Relaxed structures: Fm-3m Al(111) on R-3m MgB9N(0001)

4 cells of Al(111) on 1 of MgB9N(0001), with [1-10] along [1-210]; the film is strained by −2.7% and −2.7% in the plane and +2.2% along its normal. The learned potential PET-MAD placed the film on the substrate, for up to three pairs of terminations. DFT then relaxed up to 6 Å on each side of the interface, with the rest of the substrate held and the rest of the film rigid, and the same atoms of each slab alone.

The interface (24 Al, 54 B, 6 Mg and 6 N atoms), relaxed in r2SCAN+rVV10:
90
Lattice="5.4759 0 0 -2.7379 4.7423 0 0 0 46.08" pbc="T T F"
Mg 5.45 0.011 6.913
B 2.739 0.655 7.023
B 1.937 2.05 7.022
B 3.545 2.05 7.01
B -0.872 2.657 8.161
B 0.871 2.66 8.162
B 0 4.17 8.161
N 0.001 0 8.978
B 0.001 1.488 9.249
B -1.448 3.998 9.248
B 1.45 3.998 9.25
B 2.738 0.099 9.861
B 1.456 2.321 9.861
B 4.023 2.322 9.861
N 2.739 1.581 10.209
B 0.001 2.143 10.912
B -0.882 3.671 10.911
B 0.884 3.672 10.911
B 0 1.006 12.16
B -1.867 4.239 12.16
B 1.867 4.239 12.16
Mg 2.738 1.581 12.302
Mg 0 3.162 13.463
B 0.871 0.503 13.604
B 4.604 0.503 13.604
B 2.738 3.736 13.604
B 1.853 1.07 14.859
B 3.623 1.07 14.859
B 2.738 2.603 14.859
N 0 3.162 15.548
B -1.283 2.421 15.888
B 1.283 2.421 15.888
B 0 4.643 15.888
B 1.283 0.741 16.531
B 4.193 0.741 16.531
B 2.738 3.26 16.531
N 0 0 16.871
B 2.738 0.559 17.56
B 1.853 2.092 17.56
B 3.623 2.092 17.56
B -0.871 2.658 18.815
B 0.871 2.658 18.815
B 0 4.168 18.815
Mg 0 0 18.956
Mg 2.738 1.581 20.117
B 0 2.155 20.259
B -0.871 3.665 20.259
B 0.871 3.665 20.259
B 0 1.013 21.505
B -1.857 4.234 21.512
B 1.857 4.234 21.512
N 2.738 1.584 22.209
B 1.458 0.841 22.545
B 4.018 0.842 22.546
B 2.738 3.064 22.552
B 0 1.675 23.15
B -1.288 3.909 23.173
B 1.288 3.91 23.174
N 0 3.166 23.391
B 0.909 0.526 24.245
B 4.569 0.527 24.248
B 2.739 3.7 24.254
Mg 0.007 2.874 25.326
B 1.845 1.06 25.638
B 3.635 1.06 25.646
B 2.738 2.607 25.645
Al 2.739 4.704 26.651
Al 0.002 4.687 27.489
Al 1.385 2.336 27.558
Al 4.103 2.338 27.562
Al 0.011 1.532 29.834
Al 2.745 1.544 29.805
Al -1.371 3.931 29.818
Al 1.396 3.933 29.819
Al 1.407 0.742 32.176
Al 4.145 0.742 32.176
Al 0.038 3.113 32.176
Al 2.776 3.113 32.176
Al -1.331 2.322 34.524
Al 1.407 2.322 34.524
Al -2.7 4.694 34.524
Al 0.038 4.694 34.524
Al 0.04 1.527 36.871
Al 2.778 1.527 36.871
Al -1.329 3.898 36.871
Al 1.409 3.898 36.871
Al 1.406 0.733 39.238
Al 4.144 0.733 39.238
Al 0.037 3.104 39.238
Al 2.775 3.104 39.238

The slab of R-3m MgB9N(0001) alone (54 B, 6 Mg and 6 N atoms), relaxed in r2SCAN+rVV10:
66
Lattice="5.4759 0 0 -2.7379 4.7423 0 0 0 32" pbc="T T F"
Mg 5.45 0.011 6.72
B 2.739 0.655 6.83
B 1.937 2.05 6.829
B 3.545 2.05 6.817
B -0.872 2.657 7.968
B 0.871 2.66 7.969
B 0 4.17 7.968
N 0.001 0 8.785
B 0.001 1.488 9.056
B -1.448 3.998 9.055
B 1.45 3.998 9.057
B 2.738 0.099 9.669
B 1.456 2.321 9.668
B 4.023 2.322 9.668
N 2.739 1.581 10.016
B 0.001 2.143 10.719
B -0.882 3.671 10.718
B 0.884 3.672 10.719
B 0 1.006 11.967
B -1.867 4.239 11.967
B 1.867 4.239 11.967
Mg 2.738 1.581 12.109
Mg 0 3.162 13.27
B 0.871 0.503 13.412
B 4.604 0.503 13.412
B 2.738 3.736 13.412
B 1.853 1.07 14.666
B 3.623 1.07 14.666
B 2.738 2.603 14.666
N 0 3.162 15.355
B -1.283 2.421 15.695
B 1.283 2.421 15.695
B 0 4.643 15.695
B 1.283 0.741 16.338
B 4.193 0.741 16.338
B 2.738 3.26 16.338
N 0 0 16.678
B 2.738 0.559 17.367
B 1.853 2.092 17.367
B 3.623 2.092 17.367
B -0.871 2.658 18.622
B 0.871 2.658 18.622
B 0 4.168 18.622
Mg 0 0 18.763
Mg 2.738 1.581 19.925
B 0 2.155 20.066
B -0.871 3.665 20.066
B 0.871 3.665 20.066
B 0.004 1.021 21.318
B -1.852 4.234 21.318
B 1.858 4.234 21.316
N 2.739 1.581 22.015
B 4.024 0.848 22.349
B 2.747 3.06 22.349
B 1.452 0.838 22.356
B -0.002 1.681 22.985
B -1.283 3.9 22.986
B 1.28 3.9 22.972
N 0.003 3.163 23.273
B 0.879 0.508 24.046
B 4.594 0.525 24.051
B 2.752 3.716 24.051
B 3.43 1.001 25.129
B 2.581 2.47 25.129
B 1.855 1.071 25.332
Mg 0.197 3.276 25.321

The strained slab of Fm-3m Al(111) alone (24 Al atoms), relaxed in r2SCAN+rVV10:
24
Lattice="5.4759 0 0 -2.7379 4.7423 0 0 0 25.6" pbc="T T F"
Al 1.368 2.341 6.888
Al 4.106 2.341 6.888
Al -0.001 4.712 6.888
Al 2.737 4.712 6.888
Al -0.003 1.552 9.277
Al 2.735 1.552 9.277
Al -1.371 3.923 9.277
Al 1.366 3.923 9.277
Al 1.375 0.756 11.626
Al 4.113 0.756 11.626
Al 0.006 3.127 11.626
Al 2.744 3.127 11.626
Al 1.375 2.337 13.973
Al 4.113 2.337 13.973
Al 0.006 4.708 13.973
Al 2.744 4.708 13.973
Al 0.008 1.542 16.321
Al 2.746 1.542 16.321
Al -1.361 3.913 16.321
Al 1.377 3.913 16.321
Al 1.374 0.747 18.687
Al 4.112 0.747 18.687
Al 0.005 3.118 18.687
Al 2.743 3.118 18.687
